Relaxed crystal structures

Cs3Al2F9 (P-6m2), relaxed in r2SCAN:
{"group": "P-6m2", "cell": {"a": 6.25, "c": 14.968}, "sites": [["Cs", "1c", "1/3", "2/3", 0], ["Cs", "2i", "2/3", "1/3", 0.1686], ["Al", "2g", 0, 0, 0.0911], ["F", "3j", 0.8736, 0.1264, 0], ["F", "6n", 0.1405, 0.8595, 0.1465]]}

CsAlF4 (C2/c), relaxed in r2SCAN:
{"group": "C2/c", "cell": {"a": 6.383, "b": 14.511, "c": 4.807, "beta": 96.92}, "sites": [["Cs", "4e", 0, 0.3305, 0.25], ["Al", "4e", 0, 0.0574, 0.25], ["F", "8f", 0.8496, 0.9624, 0.4035], ["F", "8f", 0.8182, 0.1391, 0.3359]]}

CsLiAlF5 (P-6m2), relaxed in r2SCAN:
{"group": "P-6m2", "cell": {"a": 5.901, "c": 9.052}, "sites": [["Cs", "2i", "2/3", "1/3", 0.2784], ["Li", "2h", "1/3", "2/3", 0.3061], ["Al", "2g", 0, 0, 0.1441], ["F", "3j", 0.8668, 0.1332, 0], ["F", "6n", 0.1494, 0.8506, 0.2412], ["F", "1d", "1/3", "2/3", 0.5]]}

Cs3Al2F9 (R3m), relaxed in LDA:
{"group": "R3m", "cell": {"a": 6.098, "c": 21.537}, "sites": [["Cs", "3a", 0, 0, 0.992], ["Cs", "3a", 0, 0, 0.2295], ["Cs", "3a", 0, 0, 0.7824], ["Al", "3a", 0, 0, 0.3934], ["Al", "3a", 0, 0, 0.5177], ["F", "9b", 0.141, 0.859, 0.3527], ["F", "9b", 0.8716, 0.1284, 0.4548], ["F", "9b", 0.1451, 0.8549, 0.5548]]}
